Relaxed structures from a DFT study of these cases:
- a 2-atom Ti cluster on TiN(111), with a full layer of O in the places of the next N
- a single Ti adatom on TiN(111), with a full layer of O in the places of the next N
- a 3-atom Ti cluster on TiN(111), with a full layer of O in the places of the next N
- a 4-atom Ti cluster on TiN(111), with a full layer of O in the places of the next N
- a 5-atom Ti cluster on TiN(111), with a full layer of O in the places of the next N
- a 6-atom Ti cluster on TiN(111), with a full layer of O in the places of the next N

They can include metastable forms and reference structures, such as a clean host or a free molecule. Learned potentials proposed many of the starting structures, and made any amorphous part.

A slab (N36O24Ti52, net moment 1.5 μB), relaxed in RPBE with the first 48 atoms held:
112
Lattice="10.3475 0 0 -5.1737 8.9612 0 0 0 27.7" pbc="T T F"
O 1.725 0 2
O 6.898 0 2
O -0.862 1.494 2
O 4.311 1.494 2
O 1.725 2.987 2
O 6.898 2.987 2
O -0.862 4.481 2
O 4.311 4.481 2
O -3.449 5.974 2
O 1.725 5.974 2
O -0.862 7.468 2
O 4.311 7.468 2
Ti 3.449 0 2.95
Ti 8.623 0 2.95
Ti 0.862 1.494 2.95
Ti 6.036 1.494 2.95
Ti -1.725 2.987 2.95
Ti 3.449 2.987 2.95
Ti 0.862 4.481 2.95
Ti 6.036 4.481 2.95
Ti -1.725 5.974 2.95
Ti 3.449 5.974 2.95
Ti -4.312 7.468 2.95
Ti 0.862 7.468 2.95
N 0 0 4.17
N 5.174 0 4.17
N 2.587 1.494 4.17
N 7.761 1.494 4.17
N 0 2.987 4.17
N 5.174 2.987 4.17
N -2.587 4.481 4.17
N 2.587 4.481 4.17
N 0 5.974 4.17
N 5.174 5.974 4.17
N -2.587 7.468 4.17
N 2.587 7.468 4.17
Ti 1.725 0 5.389
Ti 6.898 0 5.389
Ti -0.862 1.494 5.389
Ti 4.311 1.494 5.389
Ti 1.725 2.987 5.389
Ti 6.898 2.987 5.389
Ti -0.862 4.481 5.389
Ti 4.311 4.481 5.389
Ti -3.449 5.974 5.389
Ti 1.725 5.974 5.389
Ti -0.862 7.468 5.389
Ti 4.311 7.468 5.389
N 8.623 0.001 6.642
N 0.863 1.494 6.65
N 3.452 5.978 6.648
N -4.308 7.469 6.645
N 0.863 7.471 6.647
N -1.726 8.958 6.649
N 6.035 1.494 6.65
N 3.443 2.992 6.651
N 8.622 2.984 6.653
N 0.865 4.48 6.653
N 6.036 4.482 6.65
N -1.728 5.972 6.652
Ti 5.163 0.001 7.887
Ti 2.592 1.492 7.882
Ti 7.752 1.479 7.885
Ti 0.004 2.989 7.88
Ti 5.169 2.989 7.883
Ti 2.592 4.494 7.9
Ti 7.76 4.473 7.9
Ti -0.009 5.975 7.881
Ti 5.185 5.986 7.88
Ti -2.589 7.467 7.892
Ti 2.583 7.482 7.893
Ti 5.169 8.956 7.869
N 1.743 0.008 9.11
N 6.911 0.003 9.136
N -0.851 1.508 9.138
N 4.312 1.508 9.111
N 1.705 2.998 9.147
N 6.896 3.006 9.145
N 4.313 4.46 9.131
N 6.886 5.949 9.138
N 1.703 5.96 9.114
N -0.847 7.458 9.117
N 4.324 7.467 9.109
N -0.866 4.477 9.153
Ti 3.514 0.006 10.31
Ti 8.64 0.023 10.331
Ti 6.084 1.522 10.281
Ti 3.414 5.934 10.284
Ti -1.743 5.962 10.345
Ti 0.919 7.435 10.287
Ti -4.304 7.466 10.284
Ti 0.862 1.501 10.354
Ti 3.416 2.989 10.363
Ti 0.846 4.507 10.416
Ti 6.004 4.469 10.411
Ti 8.614 2.999 10.451
O 7.754 1.485 11.38
O -0.006 2.984 11.387
O 2.585 4.5 11.382
O 7.756 4.467 11.39
O 5.15 2.924 11.563
O -0.021 6.026 11.565
O 5.146 5.975 11.596
O 2.555 7.466 11.578
O 0.003 0.033 11.742
O 2.61 1.623 11.712
O -2.569 7.332 11.704
Ti 4.26 7.417 12.435
Ti -3.256 8.937 12.506
Ti 4.45 1.363 12.63
Ti -0.72 7.587 12.629
O 0.08 8.952 13.577

A slab (N36O24Ti52, net moment 1 μB), relaxed in PBEsol with the first 48 atoms held:
112
Lattice="10.3475 0 0 -5.1737 8.9612 0 0 0 27.7" pbc="T T F"
O 1.725 0 2
O 6.898 0 2
O -0.862 1.494 2
O 4.311 1.494 2
O 1.725 2.987 2
O 6.898 2.987 2
O -0.862 4.481 2
O 4.311 4.481 2
O -3.449 5.974 2
O 1.725 5.974 2
O -0.862 7.468 2
O 4.311 7.468 2
Ti 3.449 0 2.95
Ti 8.623 0 2.95
Ti 0.862 1.494 2.95
Ti 6.036 1.494 2.95
Ti -1.725 2.987 2.95
Ti 3.449 2.987 2.95
Ti 0.862 4.481 2.95
Ti 6.036 4.481 2.95
Ti -1.725 5.974 2.95
Ti 3.449 5.974 2.95
Ti -4.312 7.468 2.95
Ti 0.862 7.468 2.95
N 0 0 4.17
N 5.174 0 4.17
N 2.587 1.494 4.17
N 7.761 1.494 4.17
N 0 2.987 4.17
N 5.174 2.987 4.17
N -2.587 4.481 4.17
N 2.587 4.481 4.17
N 0 5.974 4.17
N 5.174 5.974 4.17
N -2.587 7.468 4.17
N 2.587 7.468 4.17
Ti 1.725 0 5.389
Ti 6.898 0 5.389
Ti -0.862 1.494 5.389
Ti 4.311 1.494 5.389
Ti 1.725 2.987 5.389
Ti 6.898 2.987 5.389
Ti -0.862 4.481 5.389
Ti 4.311 4.481 5.389
Ti -3.449 5.974 5.389
Ti 1.725 5.974 5.389
Ti -0.862 7.468 5.389
Ti 4.311 7.468 5.389
N 8.621 0 6.599
N 0.863 1.498 6.602
N 6.035 1.494 6.604
N -1.725 2.986 6.603
N 3.446 2.99 6.602
N 0.867 4.482 6.602
N 6.039 4.48 6.603
N -1.726 5.978 6.605
N 3.45 5.974 6.6
N -4.308 7.467 6.599
N 0.864 7.47 6.6
N -1.727 8.958 6.605
Ti 5.174 -0.001 7.799
Ti 2.587 1.498 7.789
Ti 7.76 1.495 7.796
Ti -0.001 2.998 7.798
Ti 5.173 2.988 7.812
Ti -2.582 4.477 7.806
Ti 2.591 4.487 7.819
Ti -0.005 5.979 7.81
Ti 5.178 5.978 7.795
Ti -2.594 7.463 7.802
Ti 2.593 7.465 7.806
Ti -5.172 8.96 7.794
N 1.738 0.009 9
N 6.929 0.005 9.002
N -0.848 1.511 9.02
N 4.312 1.495 8.999
N 1.695 3.001 9.032
N 6.894 2.986 9.04
N -0.869 4.481 9.03
N 4.312 4.457 9.012
N 6.883 5.942 9.021
N 1.704 5.975 9.014
N -0.843 7.474 9.013
N 4.327 7.463 8.992
Ti 3.421 5.921 10.147
Ti 3.468 0.016 10.175
Ti 8.648 0.023 10.181
Ti 0.854 1.517 10.229
Ti 6.082 1.471 10.203
Ti 3.402 3.003 10.208
Ti -1.752 5.949 10.202
Ti 6.034 7.449 10.161
Ti 0.938 7.488 10.206
Ti -1.733 3 10.284
Ti 0.838 4.513 10.263
Ti 6 4.468 10.263
O 7.787 1.492 11.204
O -0.017 3.003 11.205
O 2.581 4.498 11.208
O 7.754 4.465 11.208
O 5.147 2.946 11.369
O 5.149 5.936 11.393
O -0.02 6.006 11.372
O 2.62 7.458 11.392
O 0.001 0.057 11.498
O 2.49 1.649 11.541
O -2.681 7.285 11.537
O 0.239 8.957 11.58
Ti 4.336 7.416 12.207
Ti 4.285 1.428 12.263
Ti -0.867 7.526 12.266
Ti -3.3 8.917 12.327

A slab (N36O24Ti52, net moment 2.2 μB), relaxed in RPBE with the first 48 atoms held:
112
Lattice="10.3475 0 0 -5.1737 8.9612 0 0 0 27.7" pbc="T T F"
O 1.725 0 2
O 6.898 0 2
O -0.862 1.494 2
O 4.311 1.494 2
O 1.725 2.987 2
O 6.898 2.987 2
O -0.862 4.481 2
O 4.311 4.481 2
O -3.449 5.974 2
O 1.725 5.974 2
O -0.862 7.468 2
O 4.311 7.468 2
Ti 3.449 0 2.95
Ti 8.623 0 2.95
Ti 0.862 1.494 2.95
Ti 6.036 1.494 2.95
Ti -1.725 2.987 2.95
Ti 3.449 2.987 2.95
Ti 0.862 4.481 2.95
Ti 6.036 4.481 2.95
Ti -1.725 5.974 2.95
Ti 3.449 5.974 2.95
Ti -4.312 7.468 2.95
Ti 0.862 7.468 2.95
N 0 0 4.17
N 5.174 0 4.17
N 2.587 1.494 4.17
N 7.761 1.494 4.17
N 0 2.987 4.17
N 5.174 2.987 4.17
N -2.587 4.481 4.17
N 2.587 4.481 4.17
N 0 5.974 4.17
N 5.174 5.974 4.17
N -2.587 7.468 4.17
N 2.587 7.468 4.17
Ti 1.725 0 5.389
Ti 6.898 0 5.389
Ti -0.862 1.494 5.389
Ti 4.311 1.494 5.389
Ti 1.725 2.987 5.389
Ti 6.898 2.987 5.389
Ti -0.862 4.481 5.389
Ti 4.311 4.481 5.389
Ti -3.449 5.974 5.389
Ti 1.725 5.974 5.389
Ti -0.862 7.468 5.389
Ti 4.311 7.468 5.389
N 8.623 0 6.644
N 0.862 1.486 6.648
N 6.043 1.497 6.648
N -1.72 2.987 6.647
N 3.449 2.987 6.648
N 0.862 4.488 6.648
N 6.043 4.478 6.648
N -1.724 5.974 6.644
N 3.443 5.979 6.648
N 0.86 7.472 6.647
N 6.034 7.464 6.647
N -1.731 8.957 6.648
Ti 5.168 0.01 7.875
Ti 2.59 1.498 7.883
Ti 7.773 1.496 7.905
Ti 0.011 2.987 7.875
Ti 5.168 2.987 7.883
Ti -2.575 4.478 7.905
Ti 2.59 4.476 7.883
Ti -0.004 5.986 7.905
Ti 5.168 5.964 7.875
Ti -2.595 7.459 7.905
Ti 2.579 7.477 7.905
Ti 5.17 8.95 7.905
N 6.905 0.002 9.146
N 4.317 1.485 9.112
N 9.483 1.487 9.146
N 1.714 2.987 9.112
N 6.918 2.987 9.129
N -0.864 4.487 9.146
N 4.316 4.489 9.112
N -3.443 5.973 9.146
N 1.715 5.992 9.129
N -0.867 7.463 9.146
N 4.307 7.473 9.146
N -3.459 8.944 9.129
Ti 3.449 2.987 10.244
Ti 0.827 1.456 10.3
Ti 6.086 1.482 10.3
Ti 0.827 4.518 10.3
Ti 6.086 4.492 10.3
Ti 3.434 6.024 10.3
Ti -1.74 8.912 10.299
Ti -1.697 2.987 10.399
Ti 6.022 7.444 10.399
Ti 0.849 7.492 10.399
Ti 8.623 0 10.457
Ti -1.725 5.974 10.457
O 7.768 1.494 11.395
O -2.579 4.481 11.395
O -0.004 5.981 11.395
O -2.591 7.461 11.395
O 2.583 7.474 11.395
O 5.17 8.954 11.395
O 5.131 0.073 11.554
O 2.569 1.463 11.601
O 0.085 2.987 11.554
O 5.209 2.987 11.601
O 2.569 4.511 11.601
O 5.132 5.901 11.554
Ti 4.258 1.586 12.68
Ti 1.831 2.987 12.681
Ti 4.258 4.389 12.68
Ti 3.45 2.988 14.715

A slab (N36O24Ti52, net moment 2 μB), relaxed in PBEsol with the first 48 atoms held:
112
Lattice="10.3475 0 0 -5.1737 8.9612 0 0 0 27.7" pbc="T T F"
O 1.725 0 2
O 6.898 0 2
O -0.862 1.494 2
O 4.311 1.494 2
O 1.725 2.987 2
O 6.898 2.987 2
O -0.862 4.481 2
O 4.311 4.481 2
O -3.449 5.974 2
O 1.725 5.974 2
O -0.862 7.468 2
O 4.311 7.468 2
Ti 3.449 0 2.95
Ti 8.623 0 2.95
Ti 0.862 1.494 2.95
Ti 6.036 1.494 2.95
Ti -1.725 2.987 2.95
Ti 3.449 2.987 2.95
Ti 0.862 4.481 2.95
Ti 6.036 4.481 2.95
Ti -1.725 5.974 2.95
Ti 3.449 5.974 2.95
Ti -4.312 7.468 2.95
Ti 0.862 7.468 2.95
N 0 0 4.17
N 5.174 0 4.17
N 2.587 1.494 4.17
N 7.761 1.494 4.17
N 0 2.987 4.17
N 5.174 2.987 4.17
N -2.587 4.481 4.17
N 2.587 4.481 4.17
N 0 5.974 4.17
N 5.174 5.974 4.17
N -2.587 7.468 4.17
N 2.587 7.468 4.17
Ti 1.725 0 5.389
Ti 6.898 0 5.389
Ti -0.862 1.494 5.389
Ti 4.311 1.494 5.389
Ti 1.725 2.987 5.389
Ti 6.898 2.987 5.389
Ti -0.862 4.481 5.389
Ti 4.311 4.481 5.389
Ti -3.449 5.974 5.389
Ti 1.725 5.974 5.389
Ti -0.862 7.468 5.389
Ti 4.311 7.468 5.389
N 8.623 0 6.595
N 0.863 1.488 6.602
N 6.041 1.497 6.602
N -1.724 2.987 6.6
N 3.449 2.987 6.605
N 0.863 4.487 6.602
N 6.041 4.477 6.602
N -1.724 5.974 6.595
N 3.444 5.977 6.602
N -4.312 7.467 6.6
N 0.862 7.469 6.6
N -1.73 8.959 6.602
Ti 5.172 0.003 7.793
Ti 2.589 1.497 7.804
Ti 7.77 1.493 7.821
Ti 0.003 2.987 7.793
Ti 5.17 2.987 7.804
Ti -2.578 4.481 7.821
Ti 2.589 4.477 7.804
Ti -0.005 5.982 7.821
Ti 5.172 5.972 7.793
Ti -2.591 7.459 7.821
Ti 2.583 7.476 7.821
Ti 5.168 8.954 7.821
N 6.902 0.004 9.035
N 4.316 1.485 9.003
N 9.487 1.489 9.035
N 1.715 2.987 9.003
N 6.924 2.987 9.017
N -0.861 4.486 9.035
N 4.316 4.489 9.003
N -3.446 5.971 9.035
N 1.712 5.996 9.017
N -0.867 7.467 9.035
N 4.307 7.469 9.035
N -3.462 8.939 9.017
Ti 0.838 1.45 10.175
Ti 6.085 1.495 10.175
Ti 3.449 2.987 10.153
Ti 0.838 4.524 10.175
Ti 6.085 4.48 10.175
Ti 3.424 6.017 10.175
Ti -1.75 8.919 10.175
Ti 8.623 0 10.304
Ti -1.688 2.987 10.26
Ti -1.725 5.974 10.304
Ti 6.018 7.436 10.26
Ti 0.844 7.5 10.26
O 7.775 1.492 11.216
O -2.573 4.482 11.216
O -0.008 5.986 11.216
O -2.593 7.455 11.216
O 2.581 7.481 11.216
O 5.166 8.95 11.216
O 5.139 0.061 11.372
O 2.534 1.401 11.419
O 0.07 2.987 11.372
O 5.28 2.987 11.418
O 2.534 4.573 11.419
O 5.139 5.913 11.372
Ti 4.248 1.604 12.383
Ti 1.852 2.987 12.383
Ti 4.248 4.37 12.383
Ti 3.448 2.987 14.423

A slab (N36O24Ti53, net moment 7.2 μB), relaxed in r2SCAN+rVV10 with the first 48 atoms held:
113
Lattice="10.3475 0 0 -5.1737 8.9612 0 0 0 27.7" pbc="T T F"
O 1.725 0 2
O 6.898 0 2
O -0.862 1.494 2
O 4.311 1.494 2
O 1.725 2.987 2
O 6.898 2.987 2
O -0.862 4.481 2
O 4.311 4.481 2
O -3.449 5.974 2
O 1.725 5.974 2
O -0.862 7.468 2
O 4.311 7.468 2
Ti 3.449 0 2.95
Ti 8.623 0 2.95
Ti 0.862 1.494 2.95
Ti 6.036 1.494 2.95
Ti -1.725 2.987 2.95
Ti 3.449 2.987 2.95
Ti 0.862 4.481 2.95
Ti 6.036 4.481 2.95
Ti -1.725 5.974 2.95
Ti 3.449 5.974 2.95
Ti -4.312 7.468 2.95
Ti 0.862 7.468 2.95
N 0 0 4.17
N 5.174 0 4.17
N 2.587 1.494 4.17
N 7.761 1.494 4.17
N 0 2.987 4.17
N 5.174 2.987 4.17
N -2.587 4.481 4.17
N 2.587 4.481 4.17
N 0 5.974 4.17
N 5.174 5.974 4.17
N -2.587 7.468 4.17
N 2.587 7.468 4.17
Ti 1.725 0 5.389
Ti 6.898 0 5.389
Ti -0.862 1.494 5.389
Ti 4.311 1.494 5.389
Ti 1.725 2.987 5.389
Ti 6.898 2.987 5.389
Ti -0.862 4.481 5.389
Ti 4.311 4.481 5.389
Ti -3.449 5.974 5.389
Ti 1.725 5.974 5.389
Ti -0.862 7.468 5.389
Ti 4.311 7.468 5.389
N 3.451 0 6.617
N 8.617 0.004 6.62
N 0.857 1.494 6.611
N 6.033 1.497 6.61
N -1.722 2.993 6.615
N 3.445 2.988 6.62
N 0.866 4.48 6.622
N 6.037 4.484 6.62
N -1.718 5.978 6.617
N 3.456 5.976 6.626
N -4.311 7.469 6.622
N 0.865 7.474 6.622
Ti 10.345 0.001 7.828
Ti 2.568 1.485 7.828
Ti 7.741 1.509 7.825
Ti 5.173 2.99 7.827
Ti -2.587 4.493 7.848
Ti 2.597 4.493 7.846
Ti 0.014 5.975 7.841
Ti 5.184 5.98 7.845
Ti -2.589 7.46 7.845
Ti 2.597 7.46 7.844
Ti 5.176 0.014 7.859
Ti 0.004 2.983 7.86
N 4.304 1.506 9.036
N 9.479 1.485 9.036
N -3.412 5.975 9.048
N 6.902 0.018 9.055
N 1.73 2.972 9.056
N 6.895 3.003 9.058
N -0.851 4.504 9.062
N 4.29 4.472 9.084
N 1.729 5.977 9.063
N -0.849 7.45 9.063
N 4.288 7.483 9.084
N -3.45 8.952 9.056
Ti 3.513 0.003 10.212
Ti 0.837 1.502 10.235
Ti 6.009 1.494 10.234
Ti -1.66 2.99 10.208
Ti 0.86 4.432 10.235
Ti 6.048 4.519 10.172
Ti -4.296 7.44 10.176
Ti 0.862 7.519 10.238
Ti 8.563 0.093 10.263
Ti 3.394 2.9 10.264
Ti -1.698 5.978 10.312
Ti 3.421 5.982 10.289
O 5.166 0.027 11.27
O -0.008 2.961 11.271
O -2.564 4.472 11.437
O 0.087 5.976 11.407
O -2.559 7.478 11.44
O 2.565 1.435 11.457
O 7.741 1.554 11.459
O 5.137 3.028 11.491
O 2.525 4.32 11.536
O 5.29 5.974 11.465
O 2.525 7.637 11.537
O 5.136 8.928 11.487
Ti 6.935 3.058 12.357
Ti 1.816 5.979 12.429
Ti -3.414 8.889 12.36
Ti 4.246 4.609 12.557
Ti 4.25 7.344 12.554

A slab (N36O24Ti53, net moment 3.7 μB), relaxed in r2SCAN+rVV10 with the first 48 atoms held:
113
Lattice="10.3475 0 0 -5.1737 8.9612 0 0 0 27.7" pbc="T T F"
O 1.725 0 2
O 6.898 0 2
O -0.862 1.494 2
O 4.311 1.494 2
O 1.725 2.987 2
O 6.898 2.987 2
O -0.862 4.481 2
O 4.311 4.481 2
O -3.449 5.974 2
O 1.725 5.974 2
O -0.862 7.468 2
O 4.311 7.468 2
Ti 3.449 0 2.95
Ti 8.623 0 2.95
Ti 0.862 1.494 2.95
Ti 6.036 1.494 2.95
Ti -1.725 2.987 2.95
Ti 3.449 2.987 2.95
Ti 0.862 4.481 2.95
Ti 6.036 4.481 2.95
Ti -1.725 5.974 2.95
Ti 3.449 5.974 2.95
Ti -4.312 7.468 2.95
Ti 0.862 7.468 2.95
N 0 0 4.17
N 5.174 0 4.17
N 2.587 1.494 4.17
N 7.761 1.494 4.17
N 0 2.987 4.17
N 5.174 2.987 4.17
N -2.587 4.481 4.17
N 2.587 4.481 4.17
N 0 5.974 4.17
N 5.174 5.974 4.17
N -2.587 7.468 4.17
N 2.587 7.468 4.17
Ti 1.725 0 5.389
Ti 6.898 0 5.389
Ti -0.862 1.494 5.389
Ti 4.311 1.494 5.389
Ti 1.725 2.987 5.389
Ti 6.898 2.987 5.389
Ti -0.862 4.481 5.389
Ti 4.311 4.481 5.389
Ti -3.449 5.974 5.389
Ti 1.725 5.974 5.389
Ti -0.862 7.468 5.389
Ti 4.311 7.468 5.389
N 3.451 0.002 6.619
N 8.621 0.001 6.613
N 0.872 1.492 6.615
N 6.034 1.49 6.619
N -1.724 2.989 6.616
N 3.451 2.986 6.612
N 0.874 4.481 6.619
N 6.036 4.481 6.615
N -1.724 5.976 6.613
N 3.442 5.982 6.614
N -4.317 7.478 6.619
N 0.864 7.47 6.619
Ti 2.596 1.498 7.85
Ti 7.76 1.499 7.837
Ti -0.001 2.982 7.811
Ti 5.178 2.989 7.838
Ti -2.584 4.489 7.825
Ti -0.006 5.968 7.813
Ti 5.169 5.972 7.808
Ti -2.593 7.46 7.812
Ti -0.017 0.03 7.864
Ti 5.176 0.003 7.868
Ti 2.622 4.481 7.865
Ti 2.586 7.478 7.851
N -0.861 7.469 9.046
N 1.716 0.022 9.053
N -0.854 1.482 9.056
N 4.292 1.496 9.068
N 1.733 2.989 9.076
N 6.883 2.961 9.055
N -0.849 4.485 9.051
N 4.296 4.482 9.057
N -3.45 5.987 9.052
N 1.748 5.978 9.053
N 4.309 7.475 9.075
N 1.734 8.945 9.069
Ti 8.648 2.934 10.137
Ti 5.973 4.475 10.136
Ti 3.404 0.021 10.25
Ti 5.982 1.406 10.248
Ti 0.931 4.499 10.239
Ti -4.332 7.533 10.239
Ti 8.597 0.02 10.331
Ti 0.85 1.531 10.316
Ti 3.479 2.971 10.336
Ti -1.68 6.032 10.251
Ti 3.49 5.983 10.318
Ti 0.903 7.437 10.258
O 10.332 0.022 11.255
O 2.584 1.502 11.273
O 7.72 4.422 11.345
O 2.617 4.478 11.255
O 2.597 7.47 11.272
O 7.723 1.557 11.437
O 5.251 2.988 11.431
O -0.041 3.05 11.391
O 5.248 5.971 11.389
O -0.045 8.886 11.437
O 0.142 5.923 11.505
O -2.696 7.556 11.492
Ti -0.954 7.307 12.428
Ti -0.937 4.508 12.505
Ti -3.386 5.924 12.515
Ti 6.898 2.949 12.579
Ti -2.085 5.303 14.553

A slab (N36O24Ti53, net moment 4 μB), relaxed in r2SCAN+rVV10 with the first 48 atoms held:
113
Lattice="10.3475 0 0 -5.1737 8.9612 0 0 0 27.7" pbc="T T F"
O 1.725 0 2
O 6.898 0 2
O -0.862 1.494 2
O 4.311 1.494 2
O 1.725 2.987 2
O 6.898 2.987 2
O -0.862 4.481 2
O 4.311 4.481 2
O -3.449 5.974 2
O 1.725 5.974 2
O -0.862 7.468 2
O 4.311 7.468 2
Ti 3.449 0 2.95
Ti 8.623 0 2.95
Ti 0.862 1.494 2.95
Ti 6.036 1.494 2.95
Ti -1.725 2.987 2.95
Ti 3.449 2.987 2.95
Ti 0.862 4.481 2.95
Ti 6.036 4.481 2.95
Ti -1.725 5.974 2.95
Ti 3.449 5.974 2.95
Ti -4.312 7.468 2.95
Ti 0.862 7.468 2.95
N 0 0 4.17
N 5.174 0 4.17
N 2.587 1.494 4.17
N 7.761 1.494 4.17
N 0 2.987 4.17
N 5.174 2.987 4.17
N -2.587 4.481 4.17
N 2.587 4.481 4.17
N 0 5.974 4.17
N 5.174 5.974 4.17
N -2.587 7.468 4.17
N 2.587 7.468 4.17
Ti 1.725 0 5.389
Ti 6.898 0 5.389
Ti -0.862 1.494 5.389
Ti 4.311 1.494 5.389
Ti 1.725 2.987 5.389
Ti 6.898 2.987 5.389
Ti -0.862 4.481 5.389
Ti 4.311 4.481 5.389
Ti -3.449 5.974 5.389
Ti 1.725 5.974 5.389
Ti -0.862 7.468 5.389
Ti 4.311 7.468 5.389
N 8.634 0.005 6.62
N 0.869 1.5 6.619
N 6.035 1.495 6.62
N -1.716 2.985 6.621
N 3.45 2.994 6.615
N 0.863 4.484 6.616
N 6.034 4.488 6.62
N -1.729 5.972 6.618
N 3.447 5.979 6.613
N -4.307 7.469 6.617
N 0.857 7.461 6.616
N -1.721 8.96 6.623
Ti 0.027 0.008 7.844
Ti 2.605 1.491 7.835
Ti 7.755 1.496 7.825
Ti 5.177 2.985 7.833
Ti 2.589 4.492 7.849
Ti 7.76 4.47 7.834
Ti -0.011 5.97 7.848
Ti 5.159 5.985 7.841
Ti 2.582 7.477 7.813
Ti 0.021 8.959 7.839
Ti 0.011 2.993 7.873
Ti -2.584 7.465 7.861
N 6.91 2.995 9.049
N 4.316 4.494 9.041
N 1.738 8.96 9.036
N -0.847 1.476 9.073
N 4.297 1.516 9.066
N 1.729 2.968 9.057
N -0.879 4.483 9.056
N -3.439 5.976 9.085
N 1.72 5.986 9.063
N -0.878 7.452 9.053
N 4.333 7.483 9.056
N -3.454 8.956 9.08
Ti 6.035 1.513 10.17
Ti -1.664 2.991 10.221
Ti 3.393 3.088 10.246
Ti 0.831 4.424 10.226
Ti 6.013 4.524 10.224
Ti 3.484 5.999 10.225
Ti 0.829 7.476 10.178
Ti -1.755 8.924 10.213
Ti 3.481 8.946 10.234
Ti 0.907 1.483 10.33
Ti -1.695 5.93 10.332
Ti -4.283 7.472 10.37
O 0.011 2.979 11.277
O 5.164 5.988 11.27
O -2.579 7.458 11.273
O -5.165 8.95 11.271
O 2.67 1.502 11.419
O 5.14 3.045 11.445
O 7.716 4.389 11.416
O 0.026 8.938 11.449
O 7.782 1.473 11.457
O 2.572 4.523 11.453
O 0.006 5.96 11.452
O 2.571 7.518 11.498
Ti 1.674 5.975 12.354
Ti 4.421 1.495 12.504
Ti 6.831 2.871 12.531
Ti 6.809 0.136 12.682
Ti 5.964 1.496 14.566

A slab (N36O24Ti53, net moment 7.8 μB), relaxed in r2SCAN+rVV10 with the first 48 atoms held:
113
Lattice="10.3475 0 0 -5.1737 8.9612 0 0 0 27.7" pbc="T T F"
O 1.725 0 2
O 6.898 0 2
O -0.862 1.494 2
O 4.311 1.494 2
O 1.725 2.987 2
O 6.898 2.987 2
O -0.862 4.481 2
O 4.311 4.481 2
O -3.449 5.974 2
O 1.725 5.974 2
O -0.862 7.468 2
O 4.311 7.468 2
Ti 3.449 0 2.95
Ti 8.623 0 2.95
Ti 0.862 1.494 2.95
Ti 6.036 1.494 2.95
Ti -1.725 2.987 2.95
Ti 3.449 2.987 2.95
Ti 0.862 4.481 2.95
Ti 6.036 4.481 2.95
Ti -1.725 5.974 2.95
Ti 3.449 5.974 2.95
Ti -4.312 7.468 2.95
Ti 0.862 7.468 2.95
N 0 0 4.17
N 5.174 0 4.17
N 2.587 1.494 4.17
N 7.761 1.494 4.17
N 0 2.987 4.17
N 5.174 2.987 4.17
N -2.587 4.481 4.17
N 2.587 4.481 4.17
N 0 5.974 4.17
N 5.174 5.974 4.17
N -2.587 7.468 4.17
N 2.587 7.468 4.17
Ti 1.725 0 5.389
Ti 6.898 0 5.389
Ti -0.862 1.494 5.389
Ti 4.311 1.494 5.389
Ti 1.725 2.987 5.389
Ti 6.898 2.987 5.389
Ti -0.862 4.481 5.389
Ti 4.311 4.481 5.389
Ti -3.449 5.974 5.389
Ti 1.725 5.974 5.389
Ti -0.862 7.468 5.389
Ti 4.311 7.468 5.389
N 0.861 1.505 6.622
N 6.036 1.493 6.618
N 3.44 2.994 6.622
N 8.621 2.987 6.615
N 0.862 4.48 6.62
N 6.038 4.472 6.612
N -1.729 5.977 6.623
N 3.45 5.975 6.615
N -4.312 7.467 6.618
N 0.862 7.473 6.623
N -1.722 8.956 6.628
N 3.456 8.955 6.612
Ti 2.589 1.488 7.819
Ti 7.765 1.478 7.812
Ti 5.169 2.977 7.83
Ti -0.006 5.984 7.823
Ti 5.184 5.962 7.812
Ti -5.163 8.96 7.831
Ti 5.173 0.009 7.852
Ti -0.012 3.005 7.859
Ti 2.577 4.499 7.859
Ti 7.753 4.473 7.854
Ti -2.595 7.472 7.851
Ti 2.596 7.47 7.854
N -0.838 1.497 9.033
N 4.296 4.461 9.033
N 6.89 5.954 9.029
N 1.746 8.958 9.029
N 1.734 0.009 9.064
N 4.299 1.49 9.064
N 1.72 2.994 9.086
N 6.885 2.988 9.068
N -0.844 4.497 9.052
N 1.701 5.967 9.052
N -0.857 7.458 9.102
N 4.317 7.48 9.069
Ti 8.607 0.087 10.235
Ti 6.072 1.462 10.171
Ti -1.664 2.993 10.212
Ti 5.968 4.537 10.235
Ti -1.773 5.885 10.238
Ti 3.413 5.925 10.212
Ti 6.046 7.42 10.171
Ti 0.964 7.465 10.238
Ti 3.438 0.017 10.281
Ti 0.863 1.524 10.264
Ti 3.422 3.002 10.264
Ti 0.843 4.514 10.327
O -0.019 3.002 11.274
O 2.583 4.504 11.274
O 7.724 4.437 11.437
O -0.048 6.056 11.415
O 2.643 7.478 11.438
O 5.322 0.005 11.477
O 7.798 1.494 11.45
O 5.159 2.946 11.493
O 5.154 5.941 11.45
O -2.666 7.34 11.477
O -5.132 8.953 11.493
O 2.505 1.635 11.567
Ti 6.955 2.921 12.36
Ti 4.339 7.384 12.361
Ti 4.255 1.357 12.541
Ti -0.914 7.556 12.467
Ti -3.304 8.941 12.541
